Relaxed point defects in AlSi29C29N (Cm)

Each is one defect in a periodic cell, named by the atoms that it adds and removes. Nearby atoms may have rearranged, and its site needn't be the most stable one. Unless it was free, the lattice is the bulk crystal's, which may come from another functional.

One C vacancy (Al3C86N3Si87, charge -1, atomic moments summing to 0.5 μB), loosely relaxed in r2SCAN:
179
Lattice="0 -9.2259 0 7.9977 -4.613 -0.0023 -0.0073 0 25.2331" pbc="T T T"
Si 2.7 -7.706 0.004
Si 0.01 -6.166 0.032
Al 2.682 -4.622 0.01
Si 5.338 -3.082 0.006
Al 0.009 -0.047 0.001
C 2.672 -7.721 1.897
C 0.007 -6.167 1.926
C 5.333 -6.154 1.883
C 0.004 -3.098 1.898
C 5.324 -3.101 1.898
C 2.666 -1.54 1.883
C 5.35 -9.241 1.969
C 2.685 -4.622 1.981
C 0.02 -0.018 1.976
Si 7.121 -12.33 2.527
Si 4.453 -10.767 2.521
Si 1.777 -9.246 2.544
Si 7.111 -9.245 2.542
Si 4.459 -7.719 2.521
Si 1.791 -6.164 2.53
Si 7.124 -6.165 2.521
Si 4.441 -4.631 2.547
Si 1.785 -3.096 2.525
C 7.107 -12.314 4.436
C 4.442 -10.788 4.433
C 1.793 -9.244 4.445
C 7.124 -9.243 4.447
C 4.445 -7.697 4.432
C 1.782 -6.176 4.439
C 7.109 -6.176 4.433
C 4.459 -4.631 4.446
C 1.779 -3.082 4.435
Si 5.336 -9.238 5.041
Si 2.669 -4.624 5.043
Si 0.002 -0.013 5.043
Si 2.672 -7.7 5.057
Si 0.005 -6.165 5.057
Si 5.337 -6.165 5.056
Si 0.004 -3.087 5.057
Si 5.335 -3.086 5.057
Si 2.671 -1.551 5.058
C 5.329 -9.225 6.949
C 5.33 -12.299 6.957
C 2.666 -7.687 6.958
C -0.001 -6.151 6.959
C 5.331 -6.151 6.957
C 2.664 -4.612 6.951
C -0.001 -3.073 6.959
C 2.665 -1.538 6.959
C -0.002 0 6.951
Si 7.108 -12.304 7.572
Si 4.442 -10.764 7.573
Si 1.775 -9.228 7.571
Si 7.107 -9.228 7.57
Si 4.443 -7.691 7.573
Si 1.777 -6.152 7.574
Si 7.108 -6.152 7.573
Si 4.441 -4.615 7.572
Si 1.776 -3.078 7.573
C 7.106 -12.302 9.473
C 4.44 -10.764 9.473
C 1.773 -9.227 9.472
C 7.105 -9.227 9.472
C 4.44 -7.69 9.473
C 1.774 -6.151 9.475
C 7.106 -6.151 9.473
C 4.439 -4.613 9.472
C 1.774 -3.077 9.474
Si 7.993 -13.834 10.092
Si 5.327 -12.297 10.093
Si 2.661 -10.759 10.093
Si 7.992 -10.759 10.093
Si 5.327 -9.222 10.094
Si 2.661 -7.685 10.093
Si 7.993 -7.684 10.092
Si 5.327 -6.146 10.092
Si 2.661 -4.609 10.095
C 7.987 -13.821 11.989
C 5.321 -12.285 11.99
C 2.655 -10.746 11.99
C 7.987 -10.746 11.99
C 5.32 -9.208 11.991
C 2.654 -7.671 11.99
C 7.987 -7.67 11.989
C 5.321 -6.133 11.988
C 2.656 -4.596 11.992
Si 7.098 -12.287 12.614
Si 4.432 -10.751 12.612
Si 1.767 -9.211 12.616
Si 7.098 -9.21 12.613
Si 4.431 -7.672 12.613
Si 1.767 -6.136 12.616
Si 7.098 -6.134 12.612
Si 4.433 -4.599 12.616
Si 1.768 -3.061 12.613
C 7.095 -12.285 14.508
C 4.429 -10.752 14.505
C 1.765 -9.21 14.512
C 7.095 -9.207 14.507
C 4.426 -7.669 14.506
C 1.764 -6.134 14.51
C 7.095 -6.131 14.505
C 4.431 -4.599 14.512
C 1.768 -3.06 14.506
Si 7.983 -13.816 15.137
Si 5.318 -12.282 15.139
Si 2.652 -10.743 15.137
Si 7.983 -10.743 15.132
Si 5.307 -9.205 15.124
Si 2.649 -7.666 15.141
Si 7.988 -7.659 15.125
Si 5.318 -6.132 15.139
Si 2.652 -4.594 15.138
C 7.979 -13.798 17.032
C 5.314 -12.272 17.034
C 2.647 -10.731 17.031
C 7.974 -10.724 17.02
C 5.292 -9.193 17.004
C 2.638 -7.651 17.038
C 7.988 -7.639 17.006
C 5.315 -6.123 17.036
C 2.649 -4.583 17.031
Si 7.074 -9.172 17.599
Si 7.093 -12.262 17.669
Si 4.425 -10.738 17.656
Si 1.756 -9.196 17.665
Si 4.417 -7.663 17.663
Si 1.748 -6.114 17.672
Si 7.097 -6.114 17.661
Si 4.425 -4.589 17.665
Si 1.765 -3.049 17.657
C 7.044 -9.125 19.431
C 4.427 -10.75 19.549
C 1.774 -3.057 19.549
C 7.092 -12.255 19.571
C 1.757 -9.2 19.56
C 4.404 -7.665 19.562
C 1.738 -6.109 19.575
C 7.102 -6.106 19.56
C 4.429 -4.6 19.559
Si 7.985 -7.665 20.149
Si 7.984 -13.79 20.206
Si 5.318 -12.286 20.191
Si 2.65 -10.736 20.182
Si 7.907 -10.615 20.159
Si 5.315 -9.203 20.169
Si 2.622 -7.65 20.195
Si 5.32 -6.135 20.181
Si 2.656 -4.593 20.209
C 0.029 -3.162 22.029
C 2.656 -10.738 22.076
C 5.394 -9.295 22.069
C -0.002 -9.205 22.131
C 2.627 -7.661 22.093
C 5.338 -6.162 22.076
C 2.704 -4.597 22.125
C 5.31 -3.1 22.083
Si 7.422 -9.679 22.353
Si 4.439 -10.788 22.707
Si 1.788 -9.215 22.71
Si 4.483 -7.711 22.718
Si 7.104 -6.247 22.716
Si 4.474 -4.635 22.711
Si 1.773 -3.067 22.708
Si 7.047 -12.27 22.801
Si 1.75 -6.086 22.821
C 7.062 -12.268 24.644
C 4.392 -10.867 24.572
N 1.877 -9.241 24.573
C 4.414 -7.653 24.575
C 7.065 -6.282 24.574
N 4.549 -4.638 24.574
C 1.733 -3.021 24.572
N 7.237 -9.283 24.691
C 1.75 -6.257 24.654
Al 5.391 -9.261 25.206
Si 5.345 -6.197 25.218
Si -0.002 -3.139 25.217
Si 2.671 -1.572 25.217

One Al vacancy (Al2C87N3Si87, charge -3), relaxed in r2SCAN:
179
Lattice="0 -9.2259 0 7.9977 -4.613 -0.0023 -0.0073 0 25.2331" pbc="T T T"
C 2.645 -10.749 1.883
C 7.975 -10.744 1.874
C 2.641 -7.695 1.881
C 7.972 -7.702 1.875
C 5.313 -6.136 1.88
C 5.313 -3.083 1.879
C 0 -9.223 1.968
C 2.668 -4.607 1.962
C 5.322 -9.221 2.086
Si 7.097 -12.301 2.489
Si 4.45 -10.726 2.47
Si 1.766 -9.226 2.516
Si 7.05 -9.226 2.497
Si 4.449 -7.724 2.469
Si 7.096 -6.153 2.49
Si 1.764 -6.145 2.488
Si 4.431 -4.613 2.512
Si 1.764 -3.079 2.489
C 7.096 -12.298 4.423
C 4.417 -10.798 4.433
C 1.78 -9.232 4.438
C 7.131 -9.233 4.445
C 4.417 -7.667 4.431
C 1.763 -6.163 4.424
C 7.095 -6.166 4.424
C 4.444 -4.619 4.436
C 1.761 -3.073 4.422
Si 7.991 -10.762 5.031
Si 5.32 -9.228 4.954
Si 2.66 -7.684 5.031
Si 7.989 -7.695 5.03
Si 5.318 -6.156 5.03
Si 2.655 -4.614 5.01
Si 7.987 -4.615 5.011
Si 5.317 -3.075 5.03
Si 2.661 -1.546 5.031
C 5.321 -9.221 6.927
C 2.656 -4.609 6.942
C 7.987 -4.609 6.942
C 7.99 -10.763 6.955
C 2.654 -7.682 6.956
C 7.99 -7.68 6.954
C 5.325 -6.144 6.954
C 5.325 -3.072 6.954
C 2.654 -1.534 6.956
Si 4.438 -10.758 7.544
Si 7.094 -9.225 7.542
Si 4.438 -7.692 7.544
Si 7.102 -12.302 7.554
Si 1.767 -9.225 7.553
Si 1.769 -6.149 7.556
Si 7.101 -6.149 7.553
Si 4.435 -4.612 7.552
Si 1.769 -3.075 7.555
C 7.106 -12.307 9.471
C 4.439 -10.767 9.468
C 1.771 -9.231 9.471
C 7.103 -9.231 9.467
C 4.439 -7.694 9.468
C 1.773 -6.154 9.474
C 7.105 -6.154 9.471
C 4.437 -4.618 9.471
C 1.773 -3.081 9.472
Si 7.992 -10.764 10.081
Si 5.326 -9.227 10.082
Si 2.662 -7.69 10.083
Si 7.992 -7.69 10.081
Si 5.326 -6.152 10.081
Si 2.661 -4.614 10.085
Si 7.993 -4.614 10.086
Si 5.327 -3.076 10.081
Si 2.661 -1.538 10.083
C 7.993 -13.834 11.993
C 5.326 -12.296 11.991
C 2.661 -10.759 11.992
C 7.993 -10.758 11.991
C 5.327 -9.221 11.992
C 2.661 -7.682 11.992
C 7.993 -7.684 11.99
C 5.326 -6.145 11.99
C 2.661 -4.608 11.992
Si 7.105 -12.299 12.614
Si 4.439 -10.762 12.616
Si 1.774 -9.224 12.616
Si 7.106 -9.224 12.616
Si 4.44 -7.686 12.616
Si 7.104 -6.15 12.614
Si 1.774 -6.149 12.617
Si 4.439 -4.611 12.616
Si 1.773 -3.074 12.616
C 7.109 -12.305 14.513
C 4.443 -10.768 14.515
C 1.778 -9.23 14.515
C 7.109 -9.231 14.515
C 4.443 -7.693 14.514
C 1.777 -6.156 14.515
C 7.109 -6.156 14.512
C 4.444 -4.617 14.515
C 1.777 -3.079 14.515
Si 5.331 -9.227 15.15
Si 5.331 -6.152 15.149
Si 2.665 -4.614 15.148
Si -0.001 -0.001 15.148
Si 5.332 -12.302 15.15
Si 2.665 -10.765 15.151
Si 2.666 -7.689 15.151
Si 0 -6.152 15.152
Si 0 -3.076 15.152
C 5.331 -12.295 17.04
C 2.666 -10.759 17.04
C -0.002 -9.221 17.035
C 5.331 -9.221 17.037
C 2.666 -7.682 17.04
C 0 -6.145 17.041
C 5.331 -6.146 17.039
C 2.665 -4.608 17.036
C 0 -3.07 17.041
Si 7.111 -12.301 17.682
Si 4.445 -10.76 17.688
Si 1.775 -9.224 17.678
Si 7.108 -9.225 17.683
Si 4.445 -7.689 17.688
Si 1.78 -6.146 17.687
Si 7.111 -6.148 17.681
Si 4.441 -4.612 17.681
Si 1.78 -3.076 17.687
C 7.115 -12.308 19.561
C 4.449 -10.765 19.568
C 1.777 -9.23 19.552
C 7.11 -9.231 19.558
C 4.447 -7.695 19.567
C 1.784 -6.151 19.57
C 7.116 -6.152 19.561
C 4.444 -4.618 19.559
C 1.783 -3.082 19.569
Si 5.334 -12.305 20.212
Si 2.667 -10.758 20.213
Si 0.008 -9.226 20.225
Si 5.34 -9.225 20.243
Si 2.666 -7.694 20.213
Si 0.001 -6.148 20.214
Si 5.334 -6.148 20.212
Si 2.675 -4.612 20.236
Si 0 -3.08 20.214
C 5.335 -12.303 22.074
C 2.661 -10.746 22.075
C 0.009 -9.221 22.119
C 5.343 -9.22 22.118
C 2.66 -7.693 22.076
C -0.003 -6.139 22.077
C 5.333 -6.137 22.073
C 2.677 -4.606 22.134
C -0.003 -3.077 22.077
Si 7.099 -12.279 22.734
Si 1.801 -9.223 22.725
Si 7.095 -6.171 22.734
Si 4.471 -4.609 22.749
Si 4.439 -10.772 22.786
Si 7.119 -9.225 22.772
Si 4.439 -7.677 22.786
Si 1.768 -6.171 22.758
Si 1.769 -3.048 22.758
C 4.318 -10.944 24.543
N 7.353 -9.226 24.502
C 4.328 -7.53 24.545
C 7.055 -12.231 24.575
N 1.855 -9.224 24.562
C 1.694 -6.248 24.6
C 7.043 -6.235 24.575
N 4.555 -4.612 24.581
C 1.698 -2.981 24.598
Si 5.312 -12.242 25.206
Si 2.691 -10.774 25.208
Si 7.953 -10.733 25.196
Si 2.693 -7.678 25.208
Si 7.951 -7.72 25.195
Si 5.308 -6.216 25.206
Al 2.661 -4.61 25.204
Al 7.985 -4.617 25.216

One Al vacancy (Al2C87N3Si87, charge -2, atomic moments summing to 0.5 μB), loosely relaxed in r2SCAN:
179
Lattice="0 -9.2259 0 7.9977 -4.613 -0.0023 -0.0073 0 25.2331" pbc="T T T"
Si 2.669 -7.7 0
Si 5.34 -6.193 -0.003
C 7.974 -10.743 1.867
C 2.635 -7.694 1.889
C 7.973 -7.698 1.87
C 5.314 -6.13 1.888
C 5.314 -3.08 1.874
C 2.64 -1.522 1.877
C 7.996 -13.835 1.963
C 2.667 -4.606 1.959
C 5.311 -9.203 2.056
Si 7.098 -12.3 2.493
Si 4.438 -10.735 2.464
Si 1.759 -9.23 2.526
Si 7.062 -9.221 2.49
Si 4.435 -7.701 2.485
Si 1.76 -6.138 2.496
Si 7.1 -6.15 2.5
Si 4.427 -4.605 2.519
Si 1.763 -3.079 2.493
C 7.094 -12.296 4.417
C 4.422 -10.782 4.417
C 1.776 -9.229 4.437
C 7.114 -9.23 4.43
C 4.417 -7.669 4.429
C 1.759 -6.16 4.421
C 7.093 -6.163 4.423
C 4.442 -4.615 4.433
C 1.759 -3.071 4.418
Si 7.985 -10.761 5.032
Si 5.316 -9.223 4.99
Si 2.654 -7.682 5.038
Si 7.986 -7.692 5.032
Si 5.317 -6.151 5.037
Si 2.652 -4.611 5.018
Si 7.985 -4.612 5.019
Si 5.318 -3.07 5.031
Si 2.659 -1.542 5.032
C 5.322 -12.295 6.948
C 7.987 -10.759 6.949
C 5.319 -9.219 6.932
C 7.987 -7.681 6.948
C 2.654 -4.607 6.94
C 7.985 -4.607 6.94
C 2.654 -1.533 6.949
C 2.652 -7.681 6.953
C 5.322 -6.144 6.952
Si 7.099 -12.3 7.557
Si 4.435 -10.758 7.553
Si 1.766 -9.224 7.557
Si 7.094 -9.224 7.551
Si 4.434 -7.689 7.554
Si 1.766 -6.147 7.56
Si 7.099 -6.148 7.558
Si 4.432 -4.609 7.556
Si 1.767 -3.074 7.558
C 7.103 -12.306 9.469
C 4.437 -10.767 9.468
C 1.77 -9.23 9.47
C 7.101 -9.23 9.467
C 4.437 -7.693 9.469
C 1.771 -6.153 9.472
C 7.104 -6.154 9.47
C 4.436 -4.617 9.469
C 1.771 -3.08 9.47
Si 7.99 -10.763 10.085
Si 5.325 -9.226 10.087
Si 2.66 -7.689 10.087
Si 7.991 -7.689 10.085
Si 5.325 -6.151 10.086
Si 2.659 -4.613 10.089
Si 7.991 -4.613 10.088
Si 5.325 -3.075 10.086
Si 2.66 -1.538 10.086
C 7.992 -13.833 11.993
C 5.326 -12.295 11.992
C 2.66 -10.758 11.993
C 7.992 -10.757 11.991
C 5.326 -9.22 11.993
C 2.66 -7.682 11.993
C 7.992 -7.683 11.991
C 5.326 -6.145 11.992
C 2.66 -4.607 11.994
Si 7.104 -12.299 12.616
Si 4.438 -10.762 12.617
Si 1.773 -9.224 12.618
Si 7.105 -9.224 12.617
Si 4.439 -7.686 12.617
Si 1.773 -6.149 12.618
Si 7.104 -6.149 12.616
Si 4.439 -4.611 12.618
Si 1.773 -3.073 12.618
C 7.109 -12.305 14.515
C 4.443 -10.768 14.516
C 1.778 -9.23 14.518
C 7.109 -9.23 14.517
C 4.443 -7.692 14.516
C 1.777 -6.155 14.517
C 7.108 -6.155 14.515
C 4.443 -4.617 14.517
C 1.777 -3.079 14.517
Si 5.331 -12.301 15.149
Si 2.666 -10.764 15.15
Si -0.001 -9.227 15.147
Si 5.331 -9.226 15.148
Si 2.666 -7.688 15.149
Si 0 -6.152 15.15
Si 5.331 -6.152 15.149
Si 2.665 -4.614 15.147
Si -0.001 -3.075 15.151
C 5.332 -12.295 17.042
C 2.667 -10.759 17.043
C -0.001 -9.222 17.038
C 5.332 -9.22 17.039
C 2.667 -7.682 17.043
C 0.001 -6.145 17.043
C 5.332 -6.146 17.042
C 2.665 -4.608 17.039
C 0 -3.07 17.044
Si 7.112 -12.302 17.677
Si 4.446 -10.76 17.683
Si 1.776 -9.224 17.676
Si 7.108 -9.225 17.678
Si 4.446 -7.689 17.682
Si 1.78 -6.147 17.683
Si 7.111 -6.148 17.68
Si 4.442 -4.612 17.678
Si 1.78 -3.076 17.682
C 7.117 -12.309 19.562
C 4.451 -10.765 19.57
C 1.779 -9.23 19.558
C 7.112 -9.232 19.56
C 4.449 -7.696 19.57
C 1.786 -6.153 19.572
C 7.114 -6.153 19.568
C 4.445 -4.619 19.562
C 1.783 -3.082 19.57
Si 5.337 -12.306 20.202
Si 2.669 -10.76 20.205
Si 0.008 -9.227 20.218
Si 5.343 -9.227 20.233
Si 2.67 -7.694 20.206
Si 5.333 -6.15 20.207
Si 0.003 -6.15 20.205
Si 2.674 -4.612 20.226
Si 0.001 -3.081 20.208
C 5.339 -12.305 22.071
C 2.666 -10.749 22.074
C 0.011 -9.224 22.12
C 5.35 -9.231 22.125
C 2.667 -7.696 22.084
C 0.001 -6.145 22.075
C 5.329 -6.141 22.084
C 2.678 -4.607 22.131
C -0.001 -3.079 22.077
Si 7.102 -12.283 22.728
Si 1.801 -9.231 22.719
Si 1.77 -6.17 22.743
Si 7.1 -6.174 22.728
Si 4.47 -4.604 22.735
Si 1.771 -3.05 22.749
Si 4.44 -10.782 22.775
Si 7.133 -9.231 22.766
Si 4.45 -7.696 22.752
C 4.325 -10.941 24.545
N 7.364 -9.235 24.5
C 7.062 -12.236 24.572
N 1.86 -9.234 24.566
C 4.328 -7.534 24.562
C 1.722 -6.254 24.59
C 7.046 -6.245 24.573
N 4.549 -4.628 24.573
C 1.702 -2.986 24.591
Si 5.321 -12.244 25.205
Si 7.966 -10.743 25.192
Si 7.962 -7.726 25.193
Al 2.661 -4.604 25.207
Al 7.985 -4.624 25.216
Si 2.688 -1.559 25.208

One Si vacancy (Al3C87N3Si86, charge -4), loosely relaxed in r2SCAN:
179
Lattice="0 -9.2259 0 7.9977 -4.613 -0.0023 -0.0073 0 25.2331" pbc="T T T"
C 2.656 -10.756 1.884
C 2.664 -7.704 1.884
C 7.978 -7.703 1.874
C 5.32 -6.138 1.883
C 5.319 -3.093 1.885
C 0.013 -9.224 1.982
C 5.348 -9.234 1.974
C 2.667 -4.614 1.98
C 7.993 -10.761 2.133
Si 7.128 -12.279 2.485
Si 4.455 -10.767 2.489
Si 7.123 -9.267 2.514
Si 1.769 -9.223 2.513
Si 4.446 -7.71 2.484
Si 1.74 -6.155 2.484
Si 7.116 -6.148 2.484
Si 4.425 -4.611 2.512
Si 1.765 -3.095 2.487
C 4.439 -10.784 4.434
C 1.789 -9.236 4.446
C 4.441 -7.692 4.43
C 7.102 -6.169 4.43
C 4.45 -4.624 4.444
C 1.766 -3.078 4.432
C 7.085 -12.336 4.458
C 7.102 -9.208 4.47
C 1.808 -6.173 4.459
Si 5.332 -9.227 5.017
Si 2.672 -7.69 5.036
Si 7.988 -7.691 5.036
Si 0.001 -6.161 4.954
Si 5.331 -6.159 5.025
Si 2.665 -4.626 5.015
Si 7.989 -4.621 5.015
Si 5.333 -3.089 5.035
Si 2.665 -1.547 5.028
C 7.995 -10.763 6.935
C 5.322 -9.226 6.955
C 2.667 -7.692 6.965
C 5.329 -6.15 6.956
C 2.663 -4.607 6.954
C 0 -3.068 6.966
C 5.323 -3.073 6.964
C 2.663 -1.539 6.958
C 0 -0.004 6.955
Si 7.11 -12.3 7.537
Si 7.108 -9.234 7.536
Si 1.769 -6.153 7.539
Si 4.439 -10.765 7.555
Si 1.775 -9.23 7.553
Si 4.441 -7.693 7.555
Si 7.108 -6.151 7.555
Si 4.438 -4.614 7.553
Si 1.776 -3.078 7.556
C 7.109 -12.308 9.467
C 4.441 -10.769 9.475
C 1.776 -9.234 9.474
C 7.108 -9.233 9.467
C 4.443 -7.694 9.475
C 1.776 -6.156 9.469
C 7.107 -6.156 9.474
C 4.441 -4.62 9.473
C 1.777 -3.081 9.476
Si 5.332 -9.228 10.081
Si 2.663 -7.69 10.079
Si -0.002 -6.153 10.078
Si 5.33 -6.153 10.083
Si 2.663 -4.616 10.081
Si -0.002 -3.079 10.081
Si 5.331 -3.078 10.079
Si 2.664 -1.54 10.085
Si -0.002 -0.001 10.082
C 7.993 -13.833 11.988
C 5.328 -12.296 11.988
C 2.662 -10.758 11.991
C 5.329 -9.22 11.989
C 2.662 -7.682 11.988
C 7.993 -7.683 11.988
C -0.004 -6.145 11.989
C 5.328 -6.144 11.989
C 2.662 -4.608 11.99
Si 7.106 -12.299 12.613
Si 4.441 -10.762 12.613
Si 1.774 -9.223 12.614
Si 7.107 -9.224 12.614
Si 4.44 -7.686 12.613
Si 1.774 -6.149 12.614
Si 7.106 -6.148 12.613
Si 4.44 -4.611 12.615
Si 1.774 -3.074 12.614
C 7.107 -12.303 14.508
C 4.442 -10.766 14.508
C 1.776 -9.228 14.509
C 7.108 -9.229 14.509
C 4.441 -7.691 14.508
C 1.775 -6.153 14.509
C 7.108 -6.153 14.508
C 4.441 -4.615 14.51
C 1.775 -3.078 14.508
Si 5.33 -12.299 15.149
Si 2.663 -10.762 15.147
Si -0.003 -9.224 15.149
Si 5.329 -9.224 15.147
Si 2.664 -7.686 15.149
Si 5.329 -6.149 15.147
Si 2.662 -4.612 15.148
Si -0.002 -6.149 15.152
Si -0.002 -3.073 15.151
C 7.992 -13.829 17.027
C 5.328 -12.292 17.032
C 2.662 -10.755 17.028
C 5.327 -9.216 17.028
C 2.663 -7.678 17.032
C -0.004 -6.142 17.035
C 5.327 -6.141 17.029
C 2.66 -4.605 17.03
C -0.005 -3.064 17.034
Si 7.106 -12.297 17.689
Si 4.439 -10.755 17.681
Si 1.773 -9.222 17.678
Si 7.103 -9.22 17.683
Si 4.442 -7.683 17.685
Si 1.775 -6.144 17.689
Si 7.104 -6.141 17.685
Si 4.437 -4.609 17.682
Si 1.774 -3.07 17.682
C 1.774 -9.227 19.542
C 7.105 -9.223 19.549
C 7.106 -12.3 19.559
C 4.44 -10.758 19.551
C 4.444 -7.687 19.558
C 1.777 -6.149 19.56
C 7.106 -6.142 19.559
C 4.436 -4.615 19.551
C 1.775 -3.072 19.552
Si 2.661 -10.754 20.208
Si 0.005 -9.217 20.23
Si 5.332 -9.222 20.226
Si 2.663 -7.692 20.212
Si -0.005 -6.139 20.232
Si 5.326 -6.141 20.219
Si 2.663 -4.606 20.229
Si -0.005 -3.068 20.211
Si 5.321 -3.074 20.212
C 2.658 -10.746 22.076
C 7.988 -10.74 22.069
C 0.015 -9.209 22.101
C 5.333 -9.223 22.096
C 2.665 -7.697 22.062
C 7.99 -7.668 22.059
C 5.322 -6.132 22.09
C 2.662 -4.596 22.099
C 5.309 -3.074 22.06
Si 4.438 -10.778 22.733
Si 1.79 -9.211 22.722
Si 1.758 -3.06 22.731
Si 7.089 -12.271 22.792
Si 7.128 -9.211 22.767
Si 4.434 -7.682 22.757
Si 1.764 -6.168 22.793
Si 7.105 -6.138 22.758
Si 4.441 -4.604 22.751
C 6.981 -12.34 24.527
N 7.099 -9.03 24.461
C 1.842 -6.253 24.531
C 4.374 -10.856 24.576
N 1.88 -9.236 24.562
C 4.426 -7.668 24.603
C 7.069 -6.183 24.601
N 4.478 -4.628 24.58
C 1.709 -2.996 24.574
Al 7.985 -13.755 25.219
Si 5.373 -12.295 25.192
Al 5.42 -9.274 25.208
Si 7.951 -7.705 25.174
Si 2.667 -7.64 25.193
Si 5.322 -6.162 25.199
Al 2.575 -4.669 25.217
Si 2.656 -1.554 25.206

One Si vacancy (Al3C87N3Si86, charge -3, atomic moments summing to 0.5 μB), loosely relaxed in r2SCAN:
179
Lattice="0 -9.2259 0 7.9977 -4.613 -0.0023 -0.0073 0 25.2331" pbc="T T T"
Si 2.661 -7.703 0.003
Al 2.599 -4.629 0.012
C 2.659 -7.709 1.897
C 7.979 -7.702 1.873
C 5.319 -6.137 1.882
C 5.324 -3.089 1.879
C 2.656 -1.532 1.884
C 0.012 -9.226 1.978
C 5.349 -9.229 1.964
C 2.67 -4.617 1.985
C 0.011 -6.146 2.091
Si 7.137 -12.275 2.485
Si 4.457 -10.764 2.493
Si 7.129 -9.271 2.51
Si 1.763 -9.232 2.528
Si 4.45 -7.709 2.497
Si 1.741 -6.153 2.51
Si 7.117 -6.149 2.492
Si 4.432 -4.607 2.52
Si 1.764 -3.095 2.499
C 7.091 -12.328 4.448
C 4.44 -10.782 4.429
C 1.79 -9.237 4.448
C 4.442 -7.691 4.43
C 7.103 -6.169 4.428
C 4.453 -4.622 4.442
C 1.769 -3.079 4.432
C 7.107 -9.214 4.46
C 1.808 -6.172 4.464
Si 5.335 -9.228 5.023
Si 2.674 -7.691 5.047
Si 7.989 -7.694 5.039
Si 0.003 -6.16 4.981
Si 5.333 -6.158 5.033
Si 2.668 -4.625 5.026
Si 7.989 -4.619 5.02
Si 5.337 -3.085 5.038
Si 2.668 -1.548 5.036
C -0.002 -6.15 6.943
C 5.324 -9.226 6.953
C 2.667 -7.692 6.967
C 5.33 -6.15 6.956
C 2.664 -4.607 6.956
C 0 -3.069 6.964
C 5.325 -3.072 6.961
C 2.664 -1.539 6.958
C 0 -0.003 6.953
Si 7.111 -12.301 7.545
Si 7.109 -9.233 7.545
Si 1.771 -6.152 7.549
Si 4.441 -10.765 7.56
Si 1.775 -9.231 7.56
Si 4.443 -7.693 7.562
Si 7.109 -6.152 7.56
Si 4.44 -4.614 7.558
Si 1.776 -3.078 7.561
C 7.109 -12.308 9.469
C 4.442 -10.769 9.476
C 1.776 -9.234 9.476
C 7.108 -9.233 9.469
C 4.444 -7.695 9.477
C 1.777 -6.157 9.472
C 7.108 -6.157 9.475
C 4.442 -4.62 9.475
C 1.777 -3.082 9.477
Si 5.332 -9.229 10.085
Si 2.664 -7.691 10.084
Si -0.002 -6.153 10.083
Si 5.331 -6.153 10.086
Si 2.664 -4.616 10.085
Si -0.002 -3.079 10.085
Si 5.332 -3.078 10.083
Si 2.665 -1.54 10.088
Si -0.002 -0.002 10.086
C 5.329 -12.296 11.991
C 2.662 -10.758 11.994
C -0.004 -9.22 11.993
C 5.329 -9.22 11.993
C 2.662 -7.683 11.992
C 7.993 -7.683 11.991
C -0.004 -6.145 11.993
C 5.328 -6.145 11.992
C 2.662 -4.608 11.993
Si 7.106 -12.299 12.613
Si 4.441 -10.762 12.613
Si 1.774 -9.224 12.615
Si 7.107 -9.224 12.614
Si 4.44 -7.686 12.614
Si 1.774 -6.149 12.615
Si 7.106 -6.149 12.614
Si 4.441 -4.611 12.614
Si 1.774 -3.074 12.614
C 7.107 -12.303 14.511
C 4.441 -10.767 14.511
C 1.776 -9.228 14.513
C 7.108 -9.229 14.512
C 4.441 -7.691 14.511
C 1.775 -6.154 14.513
C 7.108 -6.153 14.511
C 4.441 -4.615 14.512
C 1.775 -3.078 14.512
Si 5.33 -12.3 15.146
Si 2.663 -10.763 15.144
Si -0.003 -9.224 15.145
Si 5.329 -9.225 15.143
Si 2.664 -7.686 15.146
Si -0.002 -6.15 15.149
Si 5.329 -6.149 15.144
Si 2.663 -4.612 15.144
Si -0.002 -3.073 15.148
C 5.327 -12.292 17.034
C 2.661 -10.757 17.031
C -0.005 -9.216 17.032
C 5.327 -9.216 17.029
C 2.662 -7.678 17.034
C -0.004 -6.142 17.037
C 5.327 -6.142 17.031
C 2.66 -4.605 17.031
C -0.005 -3.065 17.036
Si 7.106 -12.296 17.68
Si 4.439 -10.756 17.673
Si 1.773 -9.222 17.671
Si 7.103 -9.22 17.676
Si 4.442 -7.683 17.677
Si 1.774 -6.144 17.681
Si 7.105 -6.142 17.677
Si 4.437 -4.609 17.674
Si 1.775 -3.072 17.678
C 4.439 -10.759 19.55
C 1.774 -9.228 19.544
C 7.103 -9.223 19.55
C 7.106 -12.3 19.559
C 4.443 -7.687 19.558
C 1.776 -6.15 19.561
C 7.107 -6.144 19.557
C 4.436 -4.615 19.55
C 1.776 -3.077 19.558
Si 2.662 -10.756 20.2
Si 7.991 -10.752 20.215
Si 0.004 -9.218 20.219
Si 5.33 -9.222 20.216
Si 2.661 -7.692 20.198
Si 5.328 -6.141 20.207
Si 2.665 -4.609 20.222
Si -0.006 -3.069 20.204
Si 5.321 -3.073 20.199
C 2.658 -10.749 22.074
C 7.973 -10.741 22.073
C 0.011 -9.209 22.096
C 5.327 -9.22 22.092
C 2.659 -7.697 22.064
C 7.988 -7.671 22.058
C 5.323 -6.13 22.083
C 2.667 -4.603 22.11
C 5.31 -3.068 22.054
Si 4.436 -10.775 22.729
Si 1.783 -9.221 22.716
Si 4.433 -7.676 22.735
Si 1.741 -6.171 22.726
Si 4.455 -4.596 22.739
Si 1.753 -3.058 22.727
Si 7.085 -12.28 22.782
Si 7.115 -9.203 22.763
Si 7.103 -6.139 22.75
C 7.005 -12.333 24.524
N 7.09 -9.031 24.461
C 1.87 -6.266 24.518
C 4.372 -10.85 24.573
N 1.867 -9.246 24.563
C 4.386 -7.625 24.585
C 7.061 -6.191 24.594
N 4.477 -4.62 24.572
C 1.701 -3 24.571
Al 7.971 -13.774 25.224
Si 5.388 -12.279 25.194
Al 5.404 -9.263 25.208
Si 7.943 -7.705 25.182
Si 5.326 -6.146 25.206
Si 2.655 -1.563 25.212
